Relaxed structures from a DFT study of 1,3-diisopropyltriazene adsorbed on hydroxylated α-Al2O3(0001), with 15.3 bridging OH per nm²

They can include metastable forms and reference structures, such as a clean host or a free molecule. Learned potentials proposed many of the starting structures, and made any amorphous part.

The free adsorbate (C6H15N3), relaxed in r2SCAN+rVV10:
24
C6H15N3
C -2.954 -0.701 1.125
C -2.332 0.103 -0.009
C -3.192 0.056 -1.266
N -1.026 -0.482 -0.323
N -0.102 0.352 -0.255
N 1.096 -0.126 -0.627
C 2.261 0.56 -0.081
C 3.48 0.165 -0.898
C 2.45 0.271 1.405
H -3.051 -1.748 0.835
H -3.945 -0.315 1.366
H -2.335 -0.651 2.022
H -2.193 1.145 0.303
H -2.741 0.643 -2.066
H -3.295 -0.974 -1.613
H -4.188 0.454 -1.061
H 1.139 -1.144 -0.682
H 2.059 1.626 -0.215
H 3.342 0.409 -1.951
H 4.367 0.682 -0.53
H 3.666 -0.909 -0.816
H 3.298 0.83 1.805
H 1.557 0.548 1.965
H 2.64 -0.794 1.566

A slab (Al49C6H36N3O84), relaxed in r2SCAN+rVV10 with the first 35 atoms held:
178
Lattice="12.5758 0 0 -6.2879 10.891 0 0 0 31" pbc="T T F"
Al 0.001 0 5
Al 8.085 1.556 5
Al 3.594 3.112 5
Al -0.897 4.668 5
Al 7.187 6.224 5
Al 2.696 7.78 5
Al -1.796 9.335 5
O 11.002 0.59 5.137
O 1.299 1.069 5.137
O 3.871 1.453 5.137
O 6.511 2.146 5.137
O 9.383 2.625 5.137
O -0.621 3.009 5.137
O 2.019 3.702 5.137
O 4.892 4.181 5.137
O 7.464 4.565 5.137
O -2.472 5.258 5.137
O 0.401 5.737 5.137
O 2.972 6.121 5.137
O 5.612 6.814 5.137
O -4.091 7.293 5.137
O -1.519 7.677 5.137
O 1.121 8.369 5.137
O 3.994 8.848 5.137
O 6.565 9.233 5.137
O -3.37 9.925 5.137
O -0.498 10.404 5.137
O 2.074 10.789 5.137
Al 5.391 1.038 6.002
Al 0.899 2.594 6.002
Al 8.984 4.149 6.002
Al 4.492 5.705 6.002
Al 0.001 7.261 6.002
Al -4.49 8.817 6.002
Al 3.594 10.373 6.002
Al 2.695 0.519 6.281
Al 10.78 2.075 6.281
Al 6.289 3.631 6.28
Al 1.796 5.187 6.281
Al -2.694 6.743 6.28
Al 5.39 8.299 6.282
Al 0.899 9.854 6.28
O 4.275 0.066 7.28
O 6.789 0.559 7.277
O 9.599 0.932 7.279
O -0.216 1.621 7.281
O 2.297 2.116 7.278
O 5.107 2.49 7.278
O 7.869 3.177 7.28
O 10.382 3.67 7.277
O 0.616 4.043 7.278
O 3.376 4.734 7.282
O 5.89 5.227 7.279
O 8.699 5.601 7.278
O -1.115 6.289 7.278
O 1.4 6.783 7.278
O 4.207 7.156 7.283
O 6.969 7.845 7.282
O -3.093 8.339 7.278
O -0.284 8.713 7.277
O 2.48 9.401 7.281
O 4.993 9.894 7.28
O -4.775 10.268 7.28
Al 8.087 1.553 8.15
Al 3.593 3.111 8.148
Al 7.188 6.221 8.149
Al -1.795 9.334 8.149
Al 0.001 -0.001 8.153
Al -0.896 4.667 8.15
Al 2.694 7.779 8.157
Al 5.388 1.038 8.609
Al 0.897 2.595 8.614
Al 8.983 4.148 8.61
Al 4.484 5.708 8.612
Al -0.001 7.26 8.61
Al -4.495 8.819 8.612
Al 3.592 10.371 8.613
O 8.361 0.12 9.464
O 11.186 0.477 9.47
O 1.113 0.965 9.468
O 3.866 1.677 9.458
O 6.698 2.033 9.463
O 9.197 2.519 9.467
O -0.622 3.229 9.464
O 2.203 3.592 9.475
O 4.707 4.077 9.465
O 7.465 4.788 9.462
O -2.29 5.142 9.466
O 0.21 5.626 9.454
O 2.966 6.34 9.474
O 5.794 6.699 9.474
O 8.298 7.188 9.465
O -1.521 7.902 9.461
O 1.305 8.261 9.463
O 3.806 8.742 9.471
O 6.564 9.456 9.467
O -3.188 9.814 9.468
O -0.685 10.302 9.465
Al 2.695 0.52 10.388
Al 10.781 2.073 10.388
Al 6.294 3.628 10.376
Al 1.781 5.183 10.405
Al -2.692 6.739 10.38
Al 5.389 8.298 10.392
Al 0.9 9.851 10.384
Al 12.555 0.023 10.726
Al 8.065 1.573 10.721
Al 3.578 3.128 10.713
Al -0.912 4.679 10.721
Al 7.167 6.245 10.72
Al 2.668 7.792 10.733
Al -1.821 9.357 10.719
O 5.122 2.643 11.542
O 6.942 0.444 11.614
H 4.823 0.601 11.639
O 9.605 1.099 11.569
O -0.423 1.544 11.63
O 2.454 2.009 11.613
O 7.665 3.096 11.629
O -2.043 3.554 11.612
O 0.62 4.231 11.592
O 3.203 4.663 11.627
O 6.055 5.104 11.617
H 3.937 5.303 11.589
O 8.708 5.769 11.573
O -1.315 6.218 11.602
O 1.52 6.673 11.574
H -0.553 6.823 11.59
O 4.214 7.321 11.576
O 6.765 7.763 11.632
O -2.944 8.223 11.609
O -0.281 8.889 11.57
O 2.271 9.318 11.633
O 5.144 9.778 11.615
O -4.767 10.441 11.572
O -2.22 10.879 11.627
H 0.323 2.169 11.664
H 8.425 3.703 11.652
H 7.519 8.378 11.653
H 3.025 9.931 11.652
H 7.353 0.151 12.431
H 2.837 1.724 12.446
H -1.634 3.265 12.433
H 6.508 4.781 12.4
H -2.545 7.944 12.437
H 5.541 9.492 12.441
H 9.774 1.363 12.473
H 5.314 2.817 12.462
H 0.752 4.533 12.506
H 8.858 6.059 12.473
H 1.619 6.431 12.501
H 4.343 7.601 12.482
H -0.126 9.181 12.469
H -4.603 10.703 12.477
H 3.187 4.666 13.465
H -0.535 7.378 13.716
H -1.557 5.088 13.75
H 5.401 6.226 13.853
H 5.773 3.712 14.038
N 1.086 5.348 14.351
N 3.181 4.731 14.501
C -1.281 4.959 14.799
C -0.331 7.287 14.784
C 5.107 6.211 14.906
C 5.344 3.704 15.042
H -1.068 3.904 14.99
H 0.537 7.903 15.03
N 2.096 5.198 15.089
C -0.071 5.824 15.127
H 4.436 7.052 15.097
H 4.82 2.76 15.194
C 4.418 4.893 15.253
H -1.193 7.663 15.34
H -2.132 5.251 15.418
H 6.007 6.349 15.51
H 6.182 3.752 15.738
H 0.177 5.736 16.192
H 4.101 4.917 16.299

A slab (Al49C6H36N3O84), relaxed in r2SCAN+rVV10 with the first 35 atoms held:
178
Lattice="12.5758 0 0 -6.2879 10.891 0 0 0 31" pbc="T T F"
Al 0.001 0 5
Al 8.085 1.556 5
Al 3.594 3.112 5
Al -0.897 4.668 5
Al 7.187 6.224 5
Al 2.696 7.78 5
Al -1.796 9.335 5
O 11.002 0.59 5.137
O 1.299 1.069 5.137
O 3.871 1.453 5.137
O 6.511 2.146 5.137
O 9.383 2.625 5.137
O -0.621 3.009 5.137
O 2.019 3.702 5.137
O 4.892 4.181 5.137
O 7.464 4.565 5.137
O -2.472 5.258 5.137
O 0.401 5.737 5.137
O 2.972 6.121 5.137
O 5.612 6.814 5.137
O -4.091 7.293 5.137
O -1.519 7.677 5.137
O 1.121 8.369 5.137
O 3.994 8.848 5.137
O 6.565 9.233 5.137
O -3.37 9.925 5.137
O -0.498 10.404 5.137
O 2.074 10.789 5.137
Al 5.391 1.038 6.002
Al 0.899 2.594 6.002
Al 8.984 4.149 6.002
Al 4.492 5.705 6.002
Al 0.001 7.261 6.002
Al -4.49 8.817 6.002
Al 3.594 10.373 6.002
Al 2.696 0.519 6.281
Al 10.78 2.075 6.281
Al 6.289 3.631 6.281
Al 1.798 5.187 6.28
Al -2.695 6.743 6.281
Al 5.391 8.298 6.281
Al 0.899 9.854 6.28
O 4.275 0.065 7.281
O 6.789 0.558 7.276
O 9.598 0.932 7.278
O -0.216 1.622 7.282
O 2.297 2.117 7.28
O 5.106 2.487 7.276
O 7.869 3.177 7.28
O 10.383 3.671 7.277
O 0.616 4.045 7.28
O 3.375 4.733 7.28
O 5.89 5.227 7.278
O 8.699 5.6 7.28
O -1.114 6.289 7.28
O 1.4 6.782 7.279
O 4.207 7.156 7.279
O 6.971 7.845 7.281
O -3.092 8.338 7.279
O -0.283 8.711 7.28
O 2.479 9.4 7.28
O 4.993 9.894 7.279
O -4.774 10.269 7.279
Al 8.086 1.554 8.149
Al 3.597 3.111 8.148
Al -0.898 4.667 8.147
Al 2.697 7.777 8.149
Al 7.187 6.223 8.157
Al -1.796 9.334 8.152
Al -6.285 10.889 8.151
Al 5.389 1.037 8.611
Al 0.898 2.594 8.612
Al 8.976 4.15 8.613
Al 4.493 5.704 8.611
Al -0.003 7.264 8.61
Al -4.493 8.816 8.613
Al 3.592 10.373 8.611
O 8.362 0.118 9.461
O 11.187 0.477 9.469
O 1.113 0.965 9.468
O 3.867 1.673 9.46
O 6.695 2.031 9.463
O 9.201 2.518 9.461
O -0.619 3.234 9.467
O 2.2 3.589 9.48
O 4.7 4.07 9.458
O 7.457 4.788 9.467
O -2.289 5.146 9.467
O 0.215 5.635 9.465
O 2.973 6.34 9.468
O 5.796 6.705 9.464
O 8.297 7.188 9.469
O -1.521 7.899 9.465
O 1.306 8.255 9.469
O 3.808 8.743 9.466
O 6.565 9.457 9.465
O -3.187 9.813 9.47
O -0.684 10.297 9.465
Al 2.696 0.516 10.389
Al 10.781 2.073 10.386
Al 6.285 3.623 10.402
Al 1.796 5.185 10.382
Al -2.698 6.743 10.389
Al 5.395 8.294 10.386
Al 0.9 9.853 10.387
Al 12.554 0.018 10.722
Al 8.065 1.574 10.715
Al 3.589 3.117 10.715
Al -0.924 4.689 10.713
Al 7.159 6.232 10.735
Al 2.676 7.804 10.719
Al -1.817 9.358 10.724
O 6.94 0.442 11.603
O 9.606 1.099 11.568
O -0.42 1.543 11.627
O 2.454 2.004 11.617
H 0.338 2.15 11.638
O 5.116 2.662 11.579
O 7.672 3.098 11.607
O -2.042 3.556 11.61
H 8.416 3.723 11.623
O 0.617 4.232 11.588
O 3.192 4.652 11.639
O 6.009 5.114 11.576
H 3.956 5.261 11.614
O 8.709 5.768 11.567
O -1.318 6.209 11.629
O 1.562 6.664 11.619
H -0.575 6.836 11.644
O 4.213 7.326 11.573
O 6.763 7.761 11.632
O -2.943 8.225 11.611
O -0.276 8.876 11.569
O 2.272 9.321 11.629
O 5.144 9.777 11.612
O -4.769 10.439 11.572
O -2.218 10.88 11.628
H 4.816 0.613 11.659
H 7.52 8.371 11.653
H 3.022 9.939 11.653
H 7.319 0.16 12.439
H 2.862 1.714 12.438
H -1.644 3.271 12.437
H 1.999 6.397 12.431
H -2.555 7.94 12.442
H 5.548 9.49 12.435
H 9.766 1.36 12.474
H 5.295 2.945 12.492
H 0.691 4.641 12.451
H 6.144 4.854 12.493
H 8.86 6.021 12.477
H 4.378 7.605 12.473
H -0.109 9.139 12.474
H -4.602 10.706 12.476
H 3.289 3.992 13.422
H 0.836 2.825 13.708
H 7.494 2 13.766
H 8.037 4.425 13.768
H 1.149 5.427 14.24
N 5.497 3.653 14.337
N 3.309 3.671 14.405
C 7.269 2.057 14.834
C 1.098 2.683 14.758
C 7.722 4.528 14.808
H 1.514 1.679 14.863
N 4.459 3.564 15.043
H 7.296 5.523 14.955
H 6.544 1.281 15.088
C 6.709 3.441 15.144
C 2.105 3.729 15.221
C 1.511 5.136 15.23
H 8.184 1.878 15.404
H 0.184 2.739 15.353
H 8.605 4.432 15.443
H 2.255 5.868 15.547
H 0.659 5.189 15.91
H 2.444 3.487 16.23
H 6.429 3.5 16.202

A slab (Al49C6H36N3O84), relaxed in r2SCAN+rVV10 with the first 35 atoms held:
178
Lattice="12.5758 0 0 -6.2879 10.891 0 0 0 31" pbc="T T F"
Al 0.001 0 5
Al 8.085 1.556 5
Al 3.594 3.112 5
Al -0.897 4.668 5
Al 7.187 6.224 5
Al 2.696 7.78 5
Al -1.796 9.335 5
O 11.002 0.59 5.137
O 1.299 1.069 5.137
O 3.871 1.453 5.137
O 6.511 2.146 5.137
O 9.383 2.625 5.137
O -0.621 3.009 5.137
O 2.019 3.702 5.137
O 4.892 4.181 5.137
O 7.464 4.565 5.137
O -2.472 5.258 5.137
O 0.401 5.737 5.137
O 2.972 6.121 5.137
O 5.612 6.814 5.137
O -4.091 7.293 5.137
O -1.519 7.677 5.137
O 1.121 8.369 5.137
O 3.994 8.848 5.137
O 6.565 9.233 5.137
O -3.37 9.925 5.137
O -0.498 10.404 5.137
O 2.074 10.789 5.137
Al 5.391 1.038 6.002
Al 0.899 2.594 6.002
Al 8.984 4.149 6.002
Al 4.492 5.705 6.002
Al 0.001 7.261 6.002
Al -4.49 8.817 6.002
Al 3.594 10.373 6.002
Al 2.695 0.52 6.281
Al 10.78 2.075 6.28
Al 6.288 3.631 6.282
Al 1.798 5.186 6.281
Al -2.694 6.742 6.28
Al 5.391 8.298 6.281
Al 0.899 9.855 6.28
O 4.274 0.065 7.281
O 6.788 0.559 7.278
O 9.597 0.933 7.278
O -0.217 1.622 7.28
O 2.297 2.115 7.278
O 5.105 2.488 7.28
O 7.868 3.177 7.281
O 10.382 3.671 7.278
O 0.614 4.045 7.277
O 3.378 4.733 7.281
O 5.891 5.226 7.279
O 8.699 5.601 7.28
O -1.114 6.289 7.279
O 1.4 6.783 7.278
O 4.209 7.156 7.279
O 6.97 7.845 7.282
O -3.092 8.339 7.28
O -0.283 8.713 7.278
O 2.479 9.4 7.28
O 4.993 9.894 7.279
O -4.774 10.267 7.28
Al -0.896 4.666 8.148
Al -1.795 9.336 8.146
Al 0.002 0.001 8.15
Al 8.085 1.554 8.151
Al 3.593 3.111 8.156
Al 7.187 6.222 8.153
Al 2.699 7.777 8.151
Al 5.384 1.041 8.614
Al 0.898 2.592 8.612
Al 8.978 4.149 8.611
Al 4.49 5.702 8.613
Al 0.001 7.262 8.607
Al -4.494 8.82 8.613
Al 3.591 10.373 8.61
O 8.361 0.121 9.463
O 11.183 0.476 9.465
O 1.109 0.959 9.461
O 3.865 1.671 9.467
O 6.695 2.033 9.469
O 9.197 2.521 9.466
O -0.621 3.235 9.463
O 2.201 3.593 9.462
O 4.705 4.072 9.468
O 7.461 4.789 9.466
O -2.288 5.146 9.466
O 0.214 5.635 9.465
O 2.971 6.346 9.463
O 5.796 6.701 9.471
O 8.297 7.188 9.465
O -1.52 7.901 9.457
O 1.306 8.258 9.466
O 3.808 8.744 9.467
O 6.566 9.454 9.471
O -3.192 9.815 9.48
O -0.684 10.3 9.464
Al 2.687 0.523 10.409
Al 10.781 2.073 10.384
Al 6.286 3.628 10.395
Al 1.8 5.184 10.382
Al -2.696 6.741 10.373
Al 5.39 8.295 10.39
Al 0.904 9.855 10.383
Al 12.552 0.016 10.718
Al 8.063 1.578 10.723
Al 3.566 3.119 10.732
Al -0.921 4.688 10.718
Al 7.165 6.243 10.726
Al 2.673 7.8 10.722
Al -1.809 9.351 10.707
O 6.939 0.442 11.611
O 9.606 1.101 11.568
O -0.42 1.546 11.613
O 2.437 1.998 11.589
H 0.344 2.149 11.609
O 5.114 2.65 11.566
O 7.663 3.098 11.63
O -2.043 3.557 11.612
H 8.417 3.712 11.65
O 0.618 4.226 11.576
O 3.173 4.657 11.617
O 6.038 5.113 11.612
H 3.932 5.265 11.638
O 8.711 5.77 11.565
O -1.318 6.216 11.625
O 1.55 6.668 11.614
H -0.557 6.822 11.633
O 4.213 7.322 11.57
O 6.764 7.765 11.633
O -2.934 8.224 11.605
O -0.27 8.876 11.561
O 2.273 9.322 11.628
O 5.138 9.778 11.612
O -4.783 10.456 11.614
O -2.21 10.859 11.639
H 4.811 0.609 11.669
H 7.509 8.389 11.662
H 3.028 9.934 11.652
H 7.337 0.159 12.438
H -1.64 3.271 12.435
H 6.415 4.822 12.445
H 1.96 6.381 12.434
H -2.507 7.881 12.393
H 5.542 9.499 12.437
H 9.771 1.365 12.473
H 2.652 1.778 12.515
H 5.26 2.854 12.489
H 0.753 4.543 12.47
H 8.884 6.005 12.476
H 4.381 7.583 12.475
H -0.087 9.139 12.462
H -4.693 10.859 12.482
H -2.595 10.348 13.455
H 0.468 2.713 13.734
H 2.774 3.972 13.856
H -1.297 7.918 13.855
H -4.004 7.984 13.914
N 2.647 1.366 14.399
N -2.686 10.292 14.484
C 0.563 2.55 14.809
C 2.787 3.732 14.923
C -1.32 8.293 14.882
C -3.855 8.182 14.979
H -0.452 8.938 15.03
N 2.985 0.386 15.111
H 0.024 1.632 15.052
C 2.032 2.436 15.195
H 3.83 3.644 15.236
C -2.608 9.034 15.212
H 0.091 3.381 15.339
H -4.741 8.708 15.339
H 2.336 4.558 15.477
H -3.782 7.229 15.508
H -1.216 7.423 15.532
H 2.115 2.17 16.255
H -2.579 9.327 16.265

A slab (Al49C6H36N3O84), relaxed in r2SCAN+rVV10 with the first 35 atoms held:
178
Lattice="12.5758 0 0 -6.2879 10.891 0 0 0 31" pbc="T T F"
Al 0.001 0 5
Al 8.085 1.556 5
Al 3.594 3.112 5
Al -0.897 4.668 5
Al 7.187 6.224 5
Al 2.696 7.78 5
Al -1.796 9.335 5
O 11.002 0.59 5.137
O 1.299 1.069 5.137
O 3.871 1.453 5.137
O 6.511 2.146 5.137
O 9.383 2.625 5.137
O -0.621 3.009 5.137
O 2.019 3.702 5.137
O 4.892 4.181 5.137
O 7.464 4.565 5.137
O -2.472 5.258 5.137
O 0.401 5.737 5.137
O 2.972 6.121 5.137
O 5.612 6.814 5.137
O -4.091 7.293 5.137
O -1.519 7.677 5.137
O 1.121 8.369 5.137
O 3.994 8.848 5.137
O 6.565 9.233 5.137
O -3.37 9.925 5.137
O -0.498 10.404 5.137
O 2.074 10.789 5.137
Al 5.391 1.038 6.002
Al 0.899 2.594 6.002
Al 8.984 4.149 6.002
Al 4.492 5.705 6.002
Al 0.001 7.261 6.002
Al -4.49 8.817 6.002
Al 3.594 10.373 6.002
Al 2.696 0.52 6.28
Al 10.78 2.075 6.281
Al 6.289 3.631 6.281
Al 1.797 5.187 6.281
Al -2.694 6.742 6.28
Al 5.39 8.298 6.281
Al 0.899 9.854 6.281
O 4.276 0.065 7.281
O 6.79 0.559 7.279
O 9.599 0.932 7.281
O -0.217 1.62 7.28
O 2.297 2.114 7.278
O 5.106 2.489 7.279
O 7.868 3.177 7.281
O 10.381 3.67 7.277
O 0.614 4.043 7.279
O 3.377 4.733 7.28
O 5.89 5.227 7.277
O 8.699 5.601 7.277
O -1.114 6.288 7.28
O 1.399 6.782 7.279
O 4.208 7.157 7.28
O 6.97 7.845 7.279
O -3.092 8.338 7.278
O -0.282 8.712 7.279
O 2.479 9.401 7.281
O 4.992 9.896 7.28
O -4.774 10.268 7.278
Al 0.002 0.001 8.146
Al 7.188 6.221 8.147
Al 8.087 1.555 8.152
Al 3.593 3.11 8.151
Al -0.899 4.665 8.152
Al 2.695 7.778 8.152
Al -1.793 9.333 8.151
Al 5.389 1.038 8.61
Al 0.893 2.597 8.613
Al 8.981 4.148 8.613
Al 4.486 5.704 8.611
Al -0.002 7.257 8.613
Al -4.49 8.817 8.608
Al 3.592 10.377 8.614
O 8.362 0.12 9.469
O 11.183 0.479 9.484
O 1.113 0.965 9.466
O 3.871 1.676 9.463
O 6.694 2.033 9.468
O 9.195 2.518 9.47
O -0.63 3.224 9.461
O 2.206 3.588 9.466
O 4.707 4.076 9.466
O 7.461 4.788 9.461
O -2.29 5.148 9.461
O 0.214 5.627 9.465
O 2.971 6.344 9.466
O 5.795 6.701 9.465
O 8.297 7.189 9.464
O -1.521 7.9 9.463
O 1.305 8.255 9.47
O 3.807 8.745 9.466
O 6.566 9.456 9.458
O -3.185 9.812 9.466
O -0.684 10.299 9.466
Al 2.703 0.518 10.382
Al 10.773 2.082 10.414
Al 6.29 3.628 10.387
Al 1.796 5.183 10.396
Al -2.695 6.738 10.384
Al 5.389 8.296 10.374
Al 0.898 9.85 10.387
Al 12.565 0.013 10.709
Al 8.061 1.574 10.722
Al 3.572 3.133 10.722
Al -0.923 4.678 10.722
Al 7.161 6.241 10.716
Al 2.673 7.797 10.726
Al -1.818 9.353 10.722
O 0.627 4.201 11.543
O 6.935 0.441 11.611
O 9.594 1.109 11.601
O -0.404 1.527 11.64
O 2.449 1.997 11.613
O 5.114 2.655 11.568
O 7.663 3.098 11.628
O -2.04 3.556 11.607
H 8.423 3.706 11.649
O 3.174 4.652 11.631
O 6.039 5.111 11.611
O 8.699 5.773 11.569
O -1.317 6.211 11.617
O 1.549 6.667 11.612
H -0.563 6.825 11.628
O 4.22 7.328 11.566
O 6.767 7.768 11.625
O -2.944 8.222 11.611
H 7.531 8.371 11.637
O -0.278 8.875 11.569
O 2.272 9.322 11.628
O 5.161 9.775 11.615
H 3.013 9.95 11.646
O -4.759 10.431 11.562
O -2.217 10.876 11.628
H 4.827 0.596 11.65
H 0.331 2.166 11.655
H 3.928 5.265 11.652
H 7.334 0.16 12.438
H 2.855 1.712 12.435
H 6.444 4.823 12.433
H 1.923 6.363 12.442
H -2.55 7.936 12.439
H 5.611 9.419 12.385
H 9.684 1.457 12.491
H 5.281 2.916 12.473
H -1.703 3.426 12.515
H 0.763 4.313 12.484
H 8.822 6.056 12.474
H 4.385 7.573 12.476
H -0.108 9.132 12.474
H -4.574 10.696 12.463
H 11.646 1.269 13.39
H -2.308 5.711 13.796
H 0.119 5.85 13.828
H 3.951 9.783 13.754
H 6.634 9.868 14.019
N 11.364 1.26 14.389
N -1.057 3.438 14.354
C 3.953 10.019 14.82
C -2.334 5.442 14.854
C 0.172 5.484 14.857
H 1.084 4.897 14.988
C 6.472 10.228 15.039
N -1.162 2.401 15.059
H 9.349 4.847 15.055
H 3.005 10.508 15.05
C 11.411 0.039 15.179
C -1.068 4.655 15.175
H 1 0.015 15.295
H 4.005 9.086 15.385
H -2.379 6.356 15.451
H 0.226 6.353 15.516
H 6.524 9.36 15.699
H 11.3 0.376 16.213
H -1.062 4.36 16.231

A slab (Al49C6H36N3O84), relaxed in r2SCAN+rVV10 with the first 35 atoms held:
178
Lattice="12.5758 0 0 -6.2879 10.891 0 0 0 31" pbc="T T F"
Al 0.001 0 5
Al 8.085 1.556 5
Al 3.594 3.112 5
Al -0.897 4.668 5
Al 7.187 6.224 5
Al 2.696 7.78 5
Al -1.796 9.335 5
O 11.002 0.59 5.137
O 1.299 1.069 5.137
O 3.871 1.453 5.137
O 6.511 2.146 5.137
O 9.383 2.625 5.137
O -0.621 3.009 5.137
O 2.019 3.702 5.137
O 4.892 4.181 5.137
O 7.464 4.565 5.137
O -2.472 5.258 5.137
O 0.401 5.737 5.137
O 2.972 6.121 5.137
O 5.612 6.814 5.137
O -4.091 7.293 5.137
O -1.519 7.677 5.137
O 1.121 8.369 5.137
O 3.994 8.848 5.137
O 6.565 9.233 5.137
O -3.37 9.925 5.137
O -0.498 10.404 5.137
O 2.074 10.789 5.137
Al 5.391 1.038 6.002
Al 0.899 2.594 6.002
Al 8.984 4.149 6.002
Al 4.492 5.705 6.002
Al 0.001 7.261 6.002
Al -4.49 8.817 6.002
Al 3.594 10.373 6.002
Al 2.696 0.519 6.28
Al 10.78 2.075 6.28
Al 6.289 3.631 6.281
Al 1.797 5.187 6.281
Al -2.694 6.743 6.281
Al 5.39 8.298 6.282
Al 0.899 9.854 6.281
O 4.276 0.065 7.281
O 6.789 0.559 7.279
O 9.598 0.933 7.279
O -0.216 1.62 7.279
O 2.298 2.114 7.277
O 5.107 2.489 7.278
O 7.868 3.177 7.282
O 10.381 3.671 7.277
O 0.615 4.044 7.276
O 3.377 4.733 7.28
O 5.891 5.227 7.278
O 8.699 5.601 7.279
O -1.115 6.288 7.28
O 1.399 6.782 7.278
O 4.208 7.156 7.281
O 6.97 7.845 7.281
O -3.092 8.338 7.278
O -0.283 8.712 7.279
O 2.479 9.4 7.282
O 4.992 9.894 7.279
O -4.774 10.268 7.28
Al 3.595 3.111 8.148
Al -0.896 4.665 8.148
Al 8.087 1.554 8.152
Al 7.187 6.223 8.15
Al 2.695 7.777 8.155
Al -1.794 9.333 8.151
Al -6.287 10.89 8.151
Al 5.389 1.038 8.611
Al 0.898 2.594 8.611
Al 8.98 4.15 8.611
Al 4.486 5.707 8.613
Al -0.001 7.26 8.612
Al -4.494 8.819 8.611
Al 3.591 10.371 8.612
O 8.361 0.121 9.465
O 11.186 0.477 9.469
O 1.112 0.964 9.465
O 3.871 1.676 9.461
O 6.695 2.034 9.471
O 9.195 2.52 9.465
O -0.625 3.229 9.454
O 2.204 3.589 9.465
O 4.71 4.075 9.462
O 7.465 4.789 9.468
O -2.29 5.144 9.469
O 0.214 5.627 9.462
O 2.968 6.344 9.466
O 5.796 6.701 9.469
O 8.299 7.189 9.466
O -1.52 7.901 9.463
O 1.304 8.258 9.468
O 3.807 8.743 9.469
O 6.564 9.456 9.466
O -3.186 9.813 9.469
O -0.684 10.3 9.467
Al 2.696 0.519 10.383
Al 10.78 2.074 10.38
Al 6.291 3.63 10.388
Al 1.793 5.182 10.401
Al -2.692 6.741 10.382
Al 5.39 8.297 10.389
Al 0.901 9.852 10.388
Al 12.555 0.022 10.724
Al 8.064 1.576 10.725
Al 3.574 3.132 10.712
Al -0.911 4.682 10.715
Al 7.165 6.244 10.72
Al 2.672 7.795 10.729
Al -1.818 9.358 10.723
O 6.94 0.443 11.613
O 9.606 1.102 11.569
O -0.421 1.546 11.629
O 2.448 2 11.601
H 0.33 2.164 11.645
O 5.111 2.657 11.572
O 7.665 3.098 11.634
O -2.041 3.553 11.604
O 0.62 4.216 11.569
O 3.18 4.658 11.612
O 6.042 5.111 11.613
H 3.926 5.281 11.638
O 8.706 5.774 11.582
O -1.315 6.213 11.615
O 1.534 6.671 11.602
H -0.553 6.819 11.633
O 4.216 7.321 11.57
O 6.766 7.765 11.631
O -2.939 8.222 11.614
H 7.516 8.384 11.65
O -0.278 8.881 11.569
O 2.272 9.32 11.63
O 5.143 9.78 11.612
O -4.767 10.436 11.569
O -2.22 10.879 11.63
H 4.822 0.602 11.652
H 8.419 3.712 11.653
H 3.027 9.933 11.651
H 7.339 0.154 12.437
H 2.836 1.698 12.425
H -1.626 3.234 12.409
H 6.441 4.827 12.439
H -2.525 7.936 12.432
H 5.537 9.493 12.439
H 9.775 1.363 12.474
H 5.266 2.941 12.472
H 0.752 4.381 12.512
H 8.838 6.113 12.467
H 1.84 6.386 12.466
H 4.377 7.576 12.478
H -0.106 9.135 12.476
H -4.593 10.693 12.475
H 2.682 3.628 13.572
H -1.382 5.144 13.584
H 9.515 3.463 14.333
H 3.683 1.501 14.481
H -1.422 2.798 14.512
C 2.839 3.491 14.645
H 4.993 3.671 14.602
N 0.803 4.476 14.634
H 1.916 1.534 14.677
C -1.528 4.962 14.652
H 4.142 5.219 14.72
H -3.435 5.96 14.771
C 10.462 3.568 14.869
C 2.853 2.005 14.986
H -2.038 7.04 14.966
C 4.134 4.179 15.051
C -2.435 6.051 15.199
N -0.209 5.097 15.268
N 1.732 4.112 15.383
H 10.279 3.382 15.931
H 2.97 1.854 16.062
H 4.259 4.157 16.136
H -0.167 4.99 16.282
H -2.541 5.971 16.285
